Relaxed structures: P2/c YTaO4(11-1) on C2/c SrGeO3(10-1)

2 cells of YTaO4(11-1) on 1 of SrGeO3(10-1), with [101] along [010]; the film is strained by +4.7% and +0.5% in the plane and −2.4% along its normal. The learned potential PET-MAD placed the film on the substrate, for up to three pairs of terminations. DFT then relaxed up to 6 Å on each side of the interface, with the rest of the substrate held and the rest of the film rigid, and the same atoms of each slab alone.

The interface (24 Ge, 168 O, 24 Sr, 24 Ta and 24 Y atoms), relaxed in r2SCAN+rVV10:
264
Lattice="7.2284 0 0 0 13.4565 0 0 0 51.2" pbc="T T F"
O 2.701 3.587 6.707
O 0.887 10.297 6.708
Sr 1.647 1.735 7.852
Ge 3.21 4.61 7.947
Sr 1.971 8.466 7.855
Ge 0.399 11.334 7.946
O 4.993 4.684 8.235
O 5.847 11.419 8.243
O 2.81 6.244 8.348
O 0.81 12.968 8.336
O 6.716 2.321 8.474
O 4.133 9.049 8.469
Ge 6.03 3.668 9.269
Ge 4.813 10.395 9.272
Sr 5.494 0.265 9.397
O 2.51 3.733 9.415
Sr 5.349 6.991 9.393
O 1.106 10.461 9.413
O 2.961 1.074 10.015
O 0.655 7.802 10.014
O 6.78 4.888 10.223
O 4.06 11.611 10.226
O 5.05 2.774 10.503
O 5.793 9.5 10.504
Ge 3.271 2.663 10.623
Ge 0.344 9.392 10.621
Sr 1.723 5.704 10.887
Sr 1.89 12.432 10.886
O 4.278 6.532 11.46
O 6.565 13.261 11.46
O 2.931 3.456 12.103
O 0.683 10.186 12.101
Sr 5.456 4.34 12.606
Sr 5.387 11.068 12.606
Ge 6.877 0.681 12.901
Ge 3.966 7.41 12.901
O 1.442 0.591 13.053
O 2.172 7.319 13.053
O 0.438 5.17 13.243
O 3.176 11.898 13.243
O 6.527 2.285 13.394
O 4.316 9.014 13.394
Sr 1.807 3.048 14.206
Ge 1.121 6.412 14.206
O 4.713 6.412 14.206
Sr 1.807 9.776 14.206
Ge 2.493 13.14 14.206
O 6.129 13.14 14.206
O 4.316 3.811 15.017
O 6.527 10.539 15.017
O 3.176 0.926 15.168
O 0.438 7.654 15.168
O 2.172 5.506 15.358
O 1.442 12.234 15.358
Ge 3.966 5.415 15.51
Ge 6.877 12.143 15.51
Sr 5.387 1.756 15.805
Sr 5.456 8.484 15.805
O 0.677 2.599 16.343
O 2.937 9.327 16.343
O 4.291 6.315 16.941
O 6.552 13.043 16.941
Sr 1.841 0.43 17.479
Sr 1.773 7.158 17.479
Ge 0.352 3.499 17.774
Ge 3.263 10.227 17.774
O 5.786 3.408 17.926
O 5.057 10.136 17.926
O 4.052 1.26 18.116
O 6.79 7.988 18.116
O 0.702 5.103 18.267
O 2.913 11.831 18.267
O 1.099 2.502 19.079
Ge 4.736 2.502 19.079
Sr 5.421 5.866 19.079
O 2.515 9.23 19.079
Ge 6.107 9.23 19.079
Sr 5.421 12.594 19.079
O 2.913 6.628 19.89
O 0.702 13.357 19.89
O 4.052 3.744 20.041
O 6.79 10.472 20.041
O 5.786 1.595 20.232
O 5.057 8.323 20.232
Ge 0.352 1.504 20.383
Ge 3.263 8.233 20.383
Sr 1.841 4.574 20.678
Sr 1.773 11.302 20.678
O 6.716 5.441 21.121
O 4.086 12.192 21.08
O 0.708 2.364 21.826
O 2.968 9.034 21.891
Sr 5.471 10.174 22.202
Sr 5.406 3.371 22.261
Ge 3.781 13.069 22.538
Ge 6.981 6.296 22.585
O 4.168 1.266 22.85
O 6.675 7.984 22.839
O 2.014 13.038 22.877
O 1.496 6.171 23.002
O 0.341 10.864 23.004
O 3.259 4.106 23.153
O 4.672 12.054 23.69
O 6.061 5.358 23.784
Sr 1.902 1.984 24.047
Sr 1.602 8.595 24.009
Ge 1.132 11.972 24.051
Ge 2.585 5.302 24.18
O 6.667 2.956 24.457
O 2.388 10.827 24.602
Sr 5.649 0.814 24.735
Sr 5.295 7.745 24.829
O 3.282 6.591 25.092
Ge 6.988 4.52 25.228
O 0.438 13.062 25.206
O 1.589 4.304 25.282
Ge 3.906 11.385 25.329
O 5.175 10.187 25.403
O 7.055 6.284 25.828
O 3.635 13.086 25.751
O 2.407 1.644 26.629
O 1.465 8.432 26.651
O 5.486 1.474 27.001
O 6.849 3.91 26.958
O 5.519 7.977 27.105
O 3.251 10.707 27.058
O 4.069 4.285 27.419
O 0.344 11.035 27.514
Ta 3.61 0.374 27.602
Y 1.882 3.492 27.697
Ta 0.061 6.973 27.657
Y 5.435 10.106 27.731
Y 7.224 13.325 27.808
O 1.605 5.881 27.945
Y 3.815 6.608 27.882
Ta 1.764 9.863 27.905
O 5.098 12.541 27.895
Ta 5.434 3.12 28.026
O 2.188 13.067 28.551
O 5.975 6.03 28.652
O 3.854 1.966 28.781
O 0.118 2.062 28.802
O 0.269 8.591 28.781
O 3.52 8.703 28.819
O 1.968 10.353 29.833
O 5.622 3.562 29.889
O 1.917 3.722 29.966
O 5.498 10.426 29.981
O 6.996 12.847 30.05
O 3.454 6.095 30.074
O 4.142 13.26 30.649
Ta 0.233 2.44 30.721
O 0.565 6.538 30.692
Ta 3.779 9.178 30.702
Y 1.966 12.395 30.805
Y 5.625 5.66 30.853
Y 3.845 2.165 30.989
Ta 1.984 5.385 31.025
Y 0.211 8.912 30.965
Ta 5.557 12.105 31.022
O 1.654 1.294 31.114
O 5.225 8.025 31.064
O 6.024 1.672 31.672
O 2.379 8.419 31.685
O 0.285 4.112 31.765
O 3.857 10.853 31.759
O 3.823 4.243 31.94
O 0.208 10.971 31.94
O 2.106 5.779 32.928
O 5.72 12.507 32.928
O 5.661 5.939 33.099
O 2.046 12.668 33.099
O 3.543 1.633 33.177
O 7.157 8.361 33.177
O 0.641 2.037 33.741
O 4.256 8.765 33.741
Ta 3.936 4.661 33.834
Ta 0.322 11.389 33.834
Y 5.71 1.16 33.925
Y 2.096 7.888 33.925
Y 0.311 4.411 34.025
Y 3.925 11.139 34.025
Ta 2.084 0.907 34.115
Ta 5.699 7.635 34.115
O 5.381 3.531 34.213
O 1.767 10.259 34.213
O 2.478 3.938 34.774
O 3.978 6.356 34.848
O 6.092 10.667 34.774
O 0.364 13.085 34.848
O 0.304 6.515 35.022
O 3.918 13.243 35.022
O 2.202 1.323 36.009
O 5.816 8.051 36.009
O 5.756 1.483 36.181
O 2.142 8.212 36.181
O 0.025 3.905 36.259
O 3.639 10.634 36.259
O 4.351 4.309 36.822
O 0.737 11.037 36.822
Ta 4.032 0.205 36.916
Ta 0.418 6.933 36.916
Y 2.192 3.432 37.007
Y 5.806 10.161 37.007
Y 4.021 6.683 37.106
Y 0.406 13.411 37.106
Ta 5.794 3.179 37.196
Ta 2.18 9.907 37.196
O 1.863 5.803 37.294
O 5.477 12.531 37.294
O 4.074 1.9 37.929
O 6.188 6.211 37.856
O 0.46 8.629 37.929
O 2.574 12.939 37.856
O 0.4 2.059 38.103
O 4.014 8.787 38.103
O 5.912 3.595 39.09
O 2.297 10.323 39.09
O 2.238 3.756 39.262
O 3.735 6.178 39.34
O 5.852 10.484 39.262
O 0.12 12.906 39.34
O 0.854 6.59 39.852
O 4.468 13.318 39.852
Ta 0.581 2.481 39.989
Y 5.885 5.684 40.049
Ta 4.195 9.21 39.989
Y 2.271 12.412 40.049
Y 4.158 2.23 40.217
Y 0.543 8.958 40.217
Ta 2.264 5.46 40.305
Ta 5.878 12.188 40.305
O 1.974 1.327 40.432
O 5.589 8.056 40.432
O 6.373 1.762 40.979
O 0.633 4.131 41.04
O 2.759 8.491 40.979
O 4.247 10.859 41.04
O 4.108 4.344 41.237
O 0.494 11.072 41.237
O 2.243 5.929 42.173
O 6.186 5.901 42.217
O 2.572 12.63 42.217
O 5.857 12.657 42.173
O 3.949 1.712 42.388
O 0.335 8.44 42.388
Y 6.19 1.277 43.137
Y 2.576 8.005 43.137
Ta 4.296 4.67 43.157
Ta 0.682 11.399 43.157
Ta 2.532 0.775 43.255
O 1.056 2.164 43.263
Y 0.719 4.448 43.27
Ta 6.146 7.503 43.255
O 4.67 8.893 43.263
Y 4.333 11.177 43.27
O 5.792 3.592 43.667
O 2.178 10.32 43.667
O 4.317 6.454 43.844
O 0.703 13.182 43.844
O 2.827 4.063 44.03
O 6.441 10.791 44.03
O 3.678 0.062 44.487
O 0.064 6.79 44.487

The strained slab of P2/c YTaO4(11-1) alone (96 O, 24 Ta and 24 Y atoms), relaxed in r2SCAN+rVV10:
144
Lattice="7.2284 0 0 0 13.4565 0 0 0 32" pbc="T T F"
O 2.449 1.052 7.04
O 6.063 7.767 7.038
O 6.901 3.795 7.49
O 3.283 10.523 7.491
O 5.411 1.398 7.689
O 1.797 8.126 7.689
O 3.95 4.26 7.852
O 0.332 10.99 7.85
Y 1.796 3.397 8.239
Y 5.406 10.127 8.24
Ta 3.59 0.354 8.279
O 1.456 5.682 8.254
Ta 7.207 7.078 8.28
O 5.066 12.412 8.255
Ta 5.443 3.182 8.371
Y 3.554 6.574 8.378
Ta 1.824 9.91 8.37
Y 7.163 13.303 8.379
O 5.777 6.152 9.145
O 2.16 12.883 9.142
O 0.258 1.932 9.34
O 3.545 1.97 9.297
O 3.874 8.659 9.341
O 7.157 8.699 9.294
O 5.63 3.515 10.284
O 2.014 10.244 10.283
O 1.866 3.726 10.475
O 3.363 6.087 10.54
O 5.481 10.454 10.475
O 6.975 12.816 10.54
O 0.536 6.541 11.051
O 4.148 13.269 11.052
Ta 0.245 2.413 11.206
Ta 3.86 9.14 11.206
Y 5.576 5.623 11.307
Y 1.96 12.353 11.306
Y 3.849 2.175 11.469
Ta 1.917 5.379 11.526
Y 0.235 8.903 11.467
Ta 5.53 12.107 11.527
O 1.65 1.276 11.666
O 5.265 8.004 11.667
O 6.01 1.667 12.153
O 0.244 4.134 12.247
O 2.396 8.395 12.152
O 3.859 10.862 12.247
O 3.821 4.245 12.427
O 0.206 10.973 12.427
O 2.104 5.781 13.415
O 5.718 12.509 13.415
O 5.659 5.941 13.586
O 2.044 12.669 13.586
O 3.541 1.635 13.664
O 7.155 8.363 13.664
O 0.639 2.039 14.227
O 4.253 8.767 14.227
Ta 3.934 4.663 14.321
Ta 0.32 11.391 14.321
Y 5.708 1.162 14.412
Y 2.094 7.89 14.412
Y 0.309 4.412 14.511
Y 3.923 11.14 14.511
Ta 2.082 0.909 14.601
Ta 5.697 7.637 14.601
O 5.379 3.533 14.7
O 1.765 10.261 14.7
O 2.476 3.94 15.261
O 3.976 6.358 15.335
O 6.09 10.668 15.261
O 0.362 13.086 15.335
O 0.302 6.517 15.508
O 3.916 13.245 15.508
O 2.2 1.325 16.496
O 5.814 8.053 16.496
O 5.754 1.485 16.668
O 0.022 3.907 16.745
O 2.14 8.213 16.668
O 3.637 10.635 16.745
O 4.349 4.311 17.309
O 0.735 11.039 17.309
Ta 4.03 0.207 17.402
Ta 0.416 6.935 17.402
Y 2.19 3.434 17.493
Y 5.804 10.162 17.493
Y 4.019 6.684 17.593
Y 0.404 13.413 17.593
Ta 5.792 3.181 17.683
Ta 2.178 9.909 17.683
O 1.86 5.805 17.781
O 5.475 12.533 17.781
O 6.186 6.212 18.343
O 2.571 12.941 18.343
O 4.072 1.902 18.416
O 0.457 8.63 18.416
O 0.398 2.061 18.59
O 4.012 8.789 18.59
O 5.91 3.597 19.577
O 2.295 10.325 19.577
O 2.236 3.757 19.749
O 5.85 10.485 19.749
O 3.732 6.179 19.827
O 0.118 12.907 19.827
O 0.852 6.591 20.339
O 4.466 13.319 20.339
Ta 0.579 2.483 20.475
Y 5.883 5.686 20.536
Ta 4.193 9.211 20.475
Y 2.268 12.414 20.536
Y 4.155 2.232 20.704
Y 0.541 8.96 20.704
Ta 2.262 5.462 20.792
Ta 5.876 12.19 20.792
O 1.972 1.329 20.919
O 5.587 8.057 20.919
O 6.371 1.764 21.466
O 0.631 4.133 21.527
O 2.756 8.492 21.466
O 4.245 10.861 21.527
O 4.106 4.346 21.724
O 0.492 11.074 21.724
O 2.24 5.93 22.66
O 6.184 5.903 22.704
O 2.57 12.631 22.704
O 5.855 12.658 22.66
O 3.947 1.713 22.875
O 0.333 8.441 22.875
Y 6.188 1.279 23.624
Ta 4.294 4.672 23.644
Y 2.574 8.007 23.624
Ta 0.68 11.4 23.644
Ta 2.53 0.776 23.742
Ta 6.144 7.505 23.742
O 1.054 2.166 23.75
Y 0.717 4.45 23.756
O 4.668 8.894 23.75
Y 4.331 11.178 23.756
O 5.79 3.593 24.154
O 2.176 10.322 24.154
O 4.315 6.455 24.331
O 0.701 13.183 24.331
O 2.825 4.064 24.517
O 6.439 10.793 24.517
O 3.676 0.063 24.974
O 0.061 6.792 24.974
